Relaxed structures: ZrPd2In

In ZrPd2In, every Zr atom was replaced by Li or Zn. Each began in the structure of ZrPd2In, and the atoms and the lattice relaxed within its symmetry.

ZrPd2In (Fm-3m), relaxed in PBEsol (VASP):
{"group": "Fm-3m", "cell": {"a": 6.533}, "sites": [["In", "4b", 0, 0, 0.5], ["Pd", "8c", 0.25, 0.25, 0.25], ["Zr", "4a", 0, 0, 0]]}

ZrPd2In (Fm-3m), relaxed in WC (GPAW):
{"group": "Fm-3m", "cell": {"a": 6.539}, "sites": [["In", "4b", 0, 0, 0.5], ["Pd", "8c", 0.25, 0.25, 0.25], ["Zr", "4a", 0, 0, 0]]}

ZrPd2In (Fm-3m), relaxed in rMS-RPBEl (VASP):
{"group": "Fm-3m", "cell": {"a": 6.582}, "sites": [["In", "4b", 0, 0, 0.5], ["Pd", "8c", 0.25, 0.25, 0.25], ["Zr", "4a", 0, 0, 0]]}

ZrPd2In (Fm-3m), relaxed in M06-SX (VASP):
{"group": "Fm-3m", "cell": {"a": 6.609}, "sites": [["In", "4b", 0, 0, 0.5], ["Pd", "8c", 0.25, 0.25, 0.25], ["Zr", "4a", 0, 0, 0]]}

ZrPd2In (Fm-3m), relaxed in HSE06 (VASP):
{"group": "Fm-3m", "cell": {"a": 6.578}, "sites": [["In", "4b", 0, 0, 0.5], ["Pd", "8c", 0.25, 0.25, 0.25], ["Zr", "4a", 0, 0, 0]]}

LiPd2In (Fm-3m), unstable to distortion according to a learned potential, relaxed in PBEsol (VASP):
{"group": "Fm-3m", "cell": {"a": 6.244}, "sites": [["In", "4b", 0, 0, 0.5], ["Li", "4a", 0, 0, 0], ["Pd", "8c", 0.25, 0.25, 0.25]]}

LiPd2In (Fm-3m), unstable to distortion according to a learned potential, relaxed in WC (GPAW):
{"group": "Fm-3m", "cell": {"a": 6.261}, "sites": [["In", "4b", 0, 0, 0.5], ["Li", "4a", 0, 0, 0], ["Pd", "8c", 0.25, 0.25, 0.25]]}

LiPd2In (Fm-3m), unstable to distortion according to a learned potential, relaxed in rMS-RPBEl (VASP):
{"group": "Fm-3m", "cell": {"a": 6.295}, "sites": [["In", "4b", 0, 0, 0.5], ["Li", "4a", 0, 0, 0], ["Pd", "8c", 0.25, 0.25, 0.25]]}

LiPd2In (Fm-3m), unstable to distortion according to a learned potential, relaxed in HSE06 (VASP):
{"group": "Fm-3m", "cell": {"a": 6.305}, "sites": [["In", "4b", 0, 0, 0.5], ["Li", "4a", 0, 0, 0], ["Pd", "8c", 0.25, 0.25, 0.25]]}

ZnPd2In (Fm-3m), relaxed in PBEsol (VASP):
{"group": "Fm-3m", "cell": {"a": 6.284}, "sites": [["In", "4b", 0, 0, 0.5], ["Pd", "8c", 0.25, 0.25, 0.25], ["Zn", "4a", 0, 0, 0]]}

ZnPd2In (Fm-3m), relaxed in WC (GPAW):
{"group": "Fm-3m", "cell": {"a": 6.291}, "sites": [["In", "4b", 0, 0, 0.5], ["Pd", "8c", 0.25, 0.25, 0.25], ["Zn", "4a", 0, 0, 0]]}

ZnPd2In (Fm-3m), relaxed in rMS-RPBEl (VASP):
{"group": "Fm-3m", "cell": {"a": 6.328}, "sites": [["In", "4b", 0, 0, 0.5], ["Pd", "8c", 0.25, 0.25, 0.25], ["Zn", "4a", 0, 0, 0]]}

ZnPd2In (Fm-3m), relaxed in M06-SX (VASP):
{"group": "Fm-3m", "cell": {"a": 6.355}, "sites": [["In", "4b", 0, 0, 0.5], ["Pd", "8c", 0.25, 0.25, 0.25], ["Zn", "4a", 0, 0, 0]]}

ZnPd2In (Fm-3m), relaxed in HSE06 (VASP):
{"group": "Fm-3m", "cell": {"a": 6.343}, "sites": [["In", "4b", 0, 0, 0.5], ["Pd", "8c", 0.25, 0.25, 0.25], ["Zn", "4a", 0, 0, 0]]}

LiPd2In (Fm-3m), held on the lattice of ZrPd2In, relaxed in PBEsol (VASP):
{"group": "Fm-3m", "cell": {"a": 6.533}, "sites": [["In", "4b", 0, 0, 0.5], ["Li", "4a", 0, 0, 0], ["Pd", "8c", 0.25, 0.25, 0.25]]}

LiPd2In (Fm-3m), held on the lattice of ZrPd2In, relaxed in WC (GPAW):
{"group": "Fm-3m", "cell": {"a": 6.539}, "sites": [["In", "4b", 0, 0, 0.5], ["Li", "4a", 0, 0, 0], ["Pd", "8c", 0.25, 0.25, 0.25]]}

LiPd2In (Fm-3m), held on the lattice of ZrPd2In, relaxed in rMS-RPBEl (VASP):
{"group": "Fm-3m", "cell": {"a": 6.582}, "sites": [["In", "4b", 0, 0, 0.5], ["Li", "4a", 0, 0, 0], ["Pd", "8c", 0.25, 0.25, 0.25]]}

LiPd2In (Fm-3m), held on the lattice of ZrPd2In, relaxed in HSE06 (VASP):
{"group": "Fm-3m", "cell": {"a": 6.578}, "sites": [["In", "4b", 0, 0, 0.5], ["Li", "4a", 0, 0, 0], ["Pd", "8c", 0.25, 0.25, 0.25]]}
